Relaxed surfaces of SnAu2ZnTe4 (I-42m)

Miller indices refer to the conventional cell with roughly a = 6.3 Å, c = 12.6 Å. A slab's termination, or an adsorbate's site, needn't be the most stable one. Unless it was free, the lattice is the bulk crystal's, which may come from another functional.

A (001) slab (4 Au, 2 Sn, 8 Te and 2 Zn atoms), relaxed in r2SCAN+rVV10 with the first 6 atoms held:
16
Lattice="6.2666 0 0 0 6.2666 0 0 0 26.948" pbc="T T F"
Te 4.768 1.499 11.92
Te 1.499 4.768 11.92
Au 3.133 0 13.474
Au 0 3.133 13.474
Te 1.635 1.635 15.028
Te 4.632 4.632 15.028
Au 0 3.133 8.439
Te 1.753 1.29 8.651
Te 4.513 4.977 8.651
Zn 0 0 10.256
Sn 3.133 3.133 10.308
Sn 0 0 16.64
Zn 3.133 3.133 16.692
Te 4.887 1.843 18.297
Te 1.38 4.423 18.297
Au 3.133 0 18.51

A (211) slab (8 Au, 4 Sn, 16 Te and 4 Zn atoms), relaxed in r2SCAN+rVV10 with the first 12 atoms held:
32
Lattice="7.7301 0 0 0.1099 11.7594 0 0 0 24.9788" pbc="T T F"
Te 5.187 7.644 10.692
Zn 2.65 8.396 10.998
Te 3.868 3.305 11.423
Au 1.325 4.198 11.682
Te 2.757 10.861 12.001
Sn 0 0 12.366
Te 1.328 6.741 12.613
Au 6.515 7.561 13.05
Te 7.727 2.611 13.428
Zn 5.19 3.363 13.734
Te 6.518 10.032 14.159
Au 3.975 10.925 14.418
Te 3.627 3.901 7.148
Te 2.564 1.337 7.678
Au 2.232 5.808 8.273
Te 1.73 8.381 8.586
Zn 0.419 1.819 9.088
Te 7.702 4.382 9.246
Sn 4.924 5.027 9.537
Au 7.137 9.125 9.565
Te 6.412 0.012 9.91
Au 3.152 0.992 10.209
Te 5.158 5.849 14.618
Sn 2.499 6.752 15.152
Te 3.913 1.751 15.372
Au 1.146 2.523 15.931
Zn 0.594 10.529 15.965
Te 2.833 9.274 16.298
Au 6.929 5.232 16.402
Te 1.658 4.99 17.148
Sn 6.083 2.654 17.188
Te 0.308 0.617 17.72

A (323) slab (14 Au, 7 Sn, 28 Te and 7 Zn atoms), relaxed in r2SCAN+rVV10 with the first 20 atoms held:
56
Lattice="11.7599 0 0 -5.1535 13.1602 0 0 0 25.3236" pbc="T T F"
Zn 5.009 6.438 10.756
Te 4.281 3.886 10.986
Au 0.799 7.837 11.158
Te -0.07 5.288 11.435
Sn -3.412 9.237 11.56
Te 7.475 6.564 11.755
Au 4.138 10.637 11.962
Te 3.341 8.051 12.064
Zn -0.072 12.037 12.363
Te -0.801 9.485 12.593
Au 0.871 0.277 12.765
Te 6.608 10.887 13.042
Sn 8.421 1.676 13.167
Te 2.394 12.163 13.362
Au 4.21 3.076 13.569
Te 3.414 0.49 13.671
Zn 0 4.476 13.971
Te -0.728 1.924 14.2
Au 7.55 5.876 14.373
Te 6.681 3.326 14.649
Te 0.416 4.578 7.159
Te -2.103 5.76 7.473
Sn 1.555 11.44 7.867
Au 2.303 6.178 8.029
Te 4.886 6.762 8.174
Zn -1.524 8.134 8.437
Te 0.984 8.653 8.523
Au 4.908 9.296 8.63
Te -3.619 9.692 8.78
Au -2.59 12.036 9.317
Te 4.051 11.621 9.392
Zn 10.246 0.796 9.849
Sn 1.667 3.894 9.759
Te -0.093 12.764 9.844
Te 1.035 1.047 10.064
Au 9.369 5.711 10.088
Au 6.037 2.035 10.199
Te 8.577 2.689 10.521
Te 2.495 4.765 14.814
Sn 3.418 7.508 14.824
Au -0.836 8.609 15.248
Te -1.645 5.954 15.35
Zn 6.63 10.1 15.605
Te 5.97 7.505 15.912
Au 2.45 11.542 16.055
Te 1.608 8.961 16.318
Sn -1.858 12.694 16.31
Te -2.67 10.067 16.657
Au 10.751 1.211 16.83
Zn 7.091 1.853 16.773
Au 1.903 3.229 16.82
Te 5 11.674 16.893
Sn -0.721 4.115 17.556
Te 0.635 12.935 17.568
Te 1.548 0.956 17.991
Te 8.924 2.407 18.475

A (110) slab (6 Au, 3 Sn, 12 Te and 3 Zn atoms), relaxed in r2SCAN+rVV10 with the first 8 atoms held:
24
Lattice="7.7301 0 0 -2.65 7.2617 0 0 0 25.454" pbc="T T F"
Zn 0 0 11.571
Te 2.537 0.812 11.571
Sn 2.54 3.631 11.571
Te 5.187 4.6 11.571
Te 6.408 0.925 13.691
Au 3.865 0 13.787
Au -1.325 3.631 13.787
Te 1.218 4.556 13.883
Sn 7.449 0.196 6.916
Te 2.566 0.882 7.024
Te 5.131 4.549 7.024
Zn 2.959 3.338 7.739
Au 3.861 0.078 9.24
Au 6.33 3.608 9.24
Te 1.176 4.585 9.295
Te 6.418 0.918 9.523
Sn 7.676 0.038 16.043
Te 2.602 1.003 15.977
Te 5.03 4.474 15.977
Zn 2.444 3.698 16.119
Au -0.808 3.554 17.6
Au 1.465 6.802 17.6
Te 6.32 0.987 18.254
Te 1.533 4.336 18.45

A (101) slab (12 Au, 6 Sn, 24 Te and 6 Zn atoms), relaxed in r2SCAN+rVV10 with the first 26 atoms held:
48
Lattice="7.7301 0 0 -2.65 11.4575 0 0 0 31.1308" pbc="T T F"
Au 1.325 2.84 11.353
Au 3.865 8.569 11.353
Te 6.512 2.328 12.129
Te 1.322 8.057 12.129
Zn 5.19 4.554 12.757
Zn 0 10.283 12.757
Te 2.653 4.039 13.385
Te 5.193 9.768 13.385
Au 6.515 0.539 14.161
Au 1.325 6.268 14.161
Te -1.218 5.607 14.816
Te 1.322 11.336 14.816
Sn 2.65 2.253 15.565
Sn 5.19 7.981 15.565
Te 0.003 1.638 16.315
Te 2.543 7.367 16.315
Au 6.515 3.966 16.97
Au 1.325 9.695 16.97
Te 3.972 3.454 17.746
Te -1.218 9.183 17.746
Zn 2.65 5.68 18.374
Zn -2.54 11.409 18.374
Te 0.113 5.165 19.002
Te 2.653 10.894 19.002
Au 3.975 1.665 19.778
Au -1.215 7.394 19.778
Te 5.326 2.701 7.639
Te 0.418 7.968 7.749
Te 1.179 4.188 9.015
Au 3.776 4.36 8.982
Au -0.188 10.107 9.083
Te 4.366 10.422 9.24
Zn 2.239 8.976 9.3
Sn 5.392 1.183 9.852
Sn -0.007 6.442 10.105
Te 4.958 6.141 10.631
Te 2.754 0.566 10.788
Te 1.373 1.039 20.366
Te 3.94 6.819 20.352
Sn -0.207 3.28 21.086
Sn 2.647 9.209 21.262
Au 3.255 4.908 21.995
Te 0.009 8.549 21.98
Te 4.984 2.79 22.053
Au -2.364 11.016 22.164
Zn 1.156 6.342 22.387
Te 1.158 4.011 23.447
Te 3.773 9.716 23.683

A (323) slab (14 Au, 7 Sn, 28 Te and 7 Zn atoms), relaxed in r2SCAN+rVV10 with the first 21 atoms held:
56
Lattice="11.7599 0 0 -5.1535 13.1602 0 0 0 25.2312" pbc="T T F"
Te 4.281 3.886 10.584
Au 0.799 7.837 10.756
Te -0.07 5.288 11.033
Sn -3.412 9.237 11.158
Te 7.475 6.564 11.353
Au 4.138 10.637 11.56
Te 3.341 8.051 11.662
Zn -0.072 12.037 11.962
Te -0.801 9.485 12.191
Au 0.871 0.277 12.363
Te 6.608 10.887 12.64
Sn 8.421 1.676 12.765
Te 2.394 12.163 12.96
Au 4.21 3.076 13.167
Te 3.414 0.49 13.27
Zn 0 4.476 13.569
Te -0.728 1.924 13.799
Au 7.55 5.876 13.971
Te 6.681 3.326 14.247
Sn 3.339 7.276 14.373
Te 2.466 4.603 14.567
Te 8.327 5.998 7.253
Sn 1.416 11.058 7.458
Te 5.596 6.779 7.671
Zn -1.828 7.927 8.101
Te 0.729 8.293 8.058
Au 5.654 9.299 8.275
Te -3.446 10.027 8.48
Te 4.052 11.291 8.887
Sn 1.698 3.933 9.133
Au -2.563 12.473 9.099
Zn 10.091 0.511 9.442
Te 0.044 12.708 9.426
Au 9.462 5.637 9.611
Te 0.841 1.157 9.761
Au 6.012 2.05 9.786
Te 8.604 2.562 10.086
Zn 5.057 6.442 10.277
Te -1.594 6.15 14.818
Au -0.758 8.76 14.836
Zn 6.842 10.397 15.24
Te 5.963 7.71 15.281
Au 2.795 11.458 15.591
Te 1.716 8.966 15.85
Sn -1.652 12.759 15.944
Au 11.026 0.879 16.29
Te -2.548 10.155 16.332
Zn 6.757 2.186 16.738
Au 3.227 3.383 16.811
Te 5.136 11.544 16.818
Au 5.972 5.725 16.981
Te 0.887 12.85 17.056
Sn 8.731 5.325 17.197
Te 1.74 1.219 17.359
Te 9.227 2.556 17.56
Te 5.307 3.657 18.376

A (111) slab (10 Au, 5 Sn, 20 Te and 5 Zn atoms), relaxed in r2SCAN+rVV10 with the first 16 atoms held:
40
Lattice="8.8623 0 0 -4.4312 13.4207 0 0 0 24.2947" pbc="T T F"
Au -2.216 8.237 10.277
Au 2.216 8.237 10.277
Te 4.431 9.735 10.699
Te 0 9.672 10.881
Sn 0 4.516 11.323
Zn 4.431 4.516 11.323
Te 2.312 6.039 11.855
Te 6.551 6.039 11.855
Au 2.216 0.795 12.368
Au 6.647 0.795 12.368
Te 4.431 2.293 12.791
Te 0 2.23 12.972
Zn 0 10.495 13.414
Sn 4.431 10.495 13.414
Te -2.119 12.017 13.947
Te 2.119 12.017 13.947
Sn 4.431 6.019 6.738
Te -2.226 7.715 7.594
Te 2.226 7.715 7.594
Zn 0 6.435 7.87
Te 0 3.85 8.556
Sn 0 11.584 8.722
Te 4.431 3.939 8.773
Au 2.254 2.44 8.857
Au 6.608 2.44 8.857
Te -2.149 13.38 9.736
Te 2.149 13.38 9.736
Zn 4.431 12.207 9.871
Au -2.077 7 14.423
Au 2.077 7 14.423
Te 4.431 8.233 14.995
Te 0 8.507 15.093
Sn 4.431 3.273 15.43
Zn 0 3.273 15.468
Te 2.152 4.767 16.044
Te 6.711 4.767 16.044
Au 1.981 0.201 16.055
Au 6.881 0.201 16.055
Te 4.431 0.947 16.959
Te 0 1.377 17.277

A (102) slab (10 Au, 5 Sn, 20 Te and 5 Zn atoms), relaxed in r2SCAN+rVV10 with the first 8 atoms held:
40
Lattice="6.2666 0 0 0 17.8203 0 0 0 23.3281" pbc="T T F"
Te 1.499 2.302 11.595
Te 1.635 15.709 11.637
Au 0 0.048 11.664
Zn 0 4.503 11.664
Te 1.499 6.704 11.733
Au 0 8.958 11.664
Te 1.635 11.116 11.691
Sn 0 13.413 11.664
Sn 6.133 17.754 6.947
Te 1.374 11.122 6.951
Te 1.727 2.099 7.138
Te 1.629 6.79 7.169
Te 1.825 15.645 7.168
Au 0.606 4.382 7.798
Au 0.465 13.488 7.838
Zn 0.418 8.985 7.953
Au 2.759 11.149 9.202
Au 3.144 2.027 9.427
Te 4.564 13.303 9.393
Zn 3.131 15.596 9.42
Te 4.77 4.291 9.465
Sn 3.184 6.619 9.462
Te 4.594 9.065 9.523
Te 4.73 17.707 9.479
Te 4.73 9.119 13.849
Te 4.594 17.761 13.805
Sn 3.184 2.386 13.866
Te 4.77 4.715 13.863
Au 3.144 6.978 13.901
Zn 3.131 11.229 13.908
Te 4.564 13.522 13.935
Au 2.759 15.677 14.126
Zn 0.418 0.02 15.376
Au 0.606 4.624 15.53
Au 0.465 13.338 15.491
Te 1.629 2.215 16.159
Te 1.727 6.906 16.19
Te 1.825 11.181 16.16
Sn 6.133 9.072 16.381
Te 1.374 15.703 16.377
